Relaxed structures: P-3m1 TiTe2(0001) on Fm-3m LaSe(100)

12 cells of TiTe2(0001) on 8 of LaSe(100), with [5-1-40] along [01-3]; the film is strained by +4.5% and −4.8% in the plane and +0.7% along its normal. The learned potential PET-MAD placed the film on the substrate, for up to three pairs of terminations. DFT then relaxed up to 6 Å on each side of the interface, with the rest of the substrate held and the rest of the film rigid, and the same atoms of each slab alone.

The interface (32 La, 32 Se, 48 Te and 24 Ti atoms), relaxed in r2SCAN+rVV10:
136
Lattice="4.3016 8.6033 0 -12.9049 8.6033 0 0 0 35.84" pbc="T T F"
Se -0.001 0.008 6.704
Se -4.303 4.31 6.704
Se -0.001 4.31 6.704
Se -8.604 8.611 6.704
Se -4.303 8.611 6.704
Se -0.001 8.611 6.704
Se -8.604 12.913 6.704
Se -4.303 12.913 6.704
La -2.153 2.159 6.998
La -6.455 6.461 6.998
La -2.153 6.461 6.998
La 2.149 6.461 6.998
La -10.756 10.762 6.998
La -6.455 10.762 6.998
La -2.153 10.762 6.998
La -6.455 15.064 6.998
La -0.001 0.003 9.855
Se -2.152 2.154 9.899
La -4.303 4.304 9.855
La -0.001 4.304 9.855
Se -6.453 6.455 9.899
Se -2.152 6.455 9.899
Se 2.15 6.455 9.899
La -8.604 8.606 9.855
La -4.303 8.606 9.855
La -0.001 8.606 9.855
Se -10.755 10.757 9.899
Se -6.453 10.757 9.899
Se -2.152 10.757 9.899
La -8.604 12.907 9.855
La -4.303 12.908 9.855
Se -6.453 15.059 9.899
La -2.16 2.172 12.846
La -6.434 15.039 12.843
La -6.454 6.441 12.868
La -2.154 6.476 12.859
La 2.148 6.466 12.855
Se -12.9 8.607 12.918
La -10.742 10.749 12.86
La -6.444 10.733 12.853
La -2.151 10.768 12.871
Se 0.005 4.312 12.995
Se -8.6 12.902 12.982
Se -4.293 4.314 13.088
Se -8.604 8.588 13.072
Se -4.301 8.603 13.079
Se 0.006 8.623 13.085
Se -4.307 12.893 13.075
Se -2.085 2.211 15.821
Se -6.437 6.389 15.847
Se -2.117 6.541 15.832
Se -6.498 10.679 15.827
Se -6.505 15.013 15.811
Se 2.177 6.495 15.851
La -12.894 8.609 15.943
Se -10.76 10.715 15.856
Se -2.159 10.813 15.852
La 0.042 4.377 16.093
La -8.624 12.84 16.074
La -4.311 8.628 16.41
La 0.003 8.704 16.449
La -4.273 4.299 16.513
La -8.581 8.485 16.512
La -4.332 12.921 16.558
Te -9.594 6.454 19.087
Te 0.58 7.019 19.121
Te -6.088 7.902 19.09
Te -2.511 9.197 19.093
Te 0.901 10.678 19.072
Te -2.155 12.845 19.08
Te -8.622 17.155 19.133
Te 0.296 3.479 19.157
Te -2.953 5.652 19.157
Te -9.305 10.072 19.175
Te -5.677 11.485 19.156
Te -8.976 13.619 19.16
Ti -2.005 3.683 20.844
Ti 1.94 8.743 20.793
Ti -7.533 15.282 20.837
Ti 1.649 5.186 20.866
Ti -5.157 5.92 20.862
Ti -1.623 7.271 20.89
Ti -8.24 8.144 20.858
Ti -4.719 9.532 20.86
Ti -11.553 10.225 20.875
Ti -1.261 10.881 20.865
Ti -7.869 11.748 20.863
Ti -4.309 13.145 20.876
Te -0.92 1.794 22.477
Te -4.169 3.976 22.519
Te -0.567 5.361 22.522
Te 3.082 6.875 22.459
Te -10.493 8.322 22.525
Te -0.203 8.975 22.514
Te -6.92 9.792 22.549
Te -10.159 11.9 22.51
Te -7.312 6.202 22.566
Te -3.79 7.581 22.551
Te -3.391 11.187 22.567
Te -6.542 13.377 22.552
Te -3.029 2.097 25.783
Te 0.556 3.531 25.783
Te -6.255 4.248 25.783
Te -2.67 5.682 25.783
Te -9.481 6.399 25.783
Te 0.914 7.116 25.783
Te -5.896 7.833 25.783
Te -12.707 8.55 25.783
Te -2.312 9.267 25.783
Te -9.123 9.984 25.783
Te -5.538 11.418 25.783
Te -8.764 13.569 25.783
Ti -1.674 3.76 27.491
Ti 1.91 5.194 27.491
Ti -4.901 5.911 27.491
Ti -1.316 7.345 27.491
Ti -8.127 8.062 27.491
Ti 2.269 8.778 27.491
Ti -4.542 9.495 27.491
Ti -11.353 10.212 27.491
Ti -0.957 10.929 27.491
Ti -7.768 11.646 27.491
Ti -4.184 13.08 27.491
Ti -7.41 15.231 27.491
Te -0.669 1.855 29.208
Te -3.895 4.006 29.208
Te -0.311 5.44 29.208
Te -7.122 6.157 29.208
Te 3.274 6.874 29.208
Te -3.537 7.591 29.208
Te -10.348 8.308 29.208
Te 0.048 9.025 29.208
Te -6.763 9.742 29.208
Te -3.178 11.176 29.208
Te -9.989 11.893 29.208
Te -6.405 13.326 29.208

The strained slab of P-3m1 TiTe2(0001) alone (48 Te and 24 Ti atoms), relaxed in r2SCAN+rVV10:
72
Lattice="4.3016 8.6033 0 -12.9049 8.6033 0 0 0 23.04" pbc="T T F"
Te 0.344 3.539 6.486
Te -2.883 5.69 6.486
Te 0.702 7.124 6.486
Te -6.109 7.841 6.486
Te -2.525 9.275 6.485
Te -9.334 9.992 6.486
Te 1.06 10.709 6.486
Te -5.75 11.426 6.486
Te -2.166 12.86 6.486
Te -8.975 13.577 6.486
Te -5.391 15.011 6.486
Te -8.617 17.162 6.486
Ti -1.884 3.77 8.2
Ti 1.702 5.205 8.2
Ti -5.11 5.921 8.199
Ti -1.525 7.355 8.199
Ti -8.336 8.073 8.2
Ti 2.06 8.789 8.2
Ti -4.752 9.506 8.2
Ti -11.562 10.224 8.2
Ti -1.167 10.939 8.199
Ti -7.977 11.658 8.2
Ti -4.393 13.091 8.2
Ti -7.619 15.242 8.2
Te -0.881 1.861 9.894
Te -4.107 4.011 9.894
Te -0.523 5.445 9.894
Te -7.333 6.162 9.894
Te 3.063 6.88 9.894
Te -3.749 7.596 9.894
Te -10.558 8.314 9.895
Te -0.164 9.03 9.894
Te -6.974 9.747 9.894
Te -3.39 11.18 9.894
Te -10.2 11.899 9.895
Te -6.615 13.332 9.894
Te -3.056 2.1 13.113
Te 0.528 3.534 13.113
Te -6.282 4.251 13.113
Te -2.698 5.684 13.113
Te -9.509 6.402 13.113
Te 0.887 7.118 13.113
Te -5.924 7.835 13.113
Te -12.735 8.552 13.113
Te -2.339 9.269 13.113
Te -9.15 9.986 13.113
Te -5.565 11.42 13.113
Te -8.792 13.571 13.113
Ti -1.702 3.762 14.822
Ti 1.883 5.196 14.822
Ti -4.928 5.913 14.822
Ti -1.343 7.347 14.822
Ti -8.154 8.064 14.822
Ti 2.241 8.781 14.822
Ti -4.57 9.498 14.822
Ti -11.38 10.215 14.822
Ti -0.985 10.932 14.822
Ti -7.796 11.649 14.822
Ti -4.211 13.082 14.822
Ti -7.437 15.233 14.822
Te -0.697 1.858 16.538
Te -3.923 4.009 16.538
Te -0.338 5.443 16.538
Te -7.149 6.16 16.538
Te 3.247 6.877 16.538
Te -3.564 7.593 16.538
Te -10.375 8.31 16.538
Te 0.02 9.027 16.538
Te -6.791 9.744 16.538
Te -3.206 11.178 16.538
Te -10.017 11.895 16.538
Te -6.432 13.329 16.538
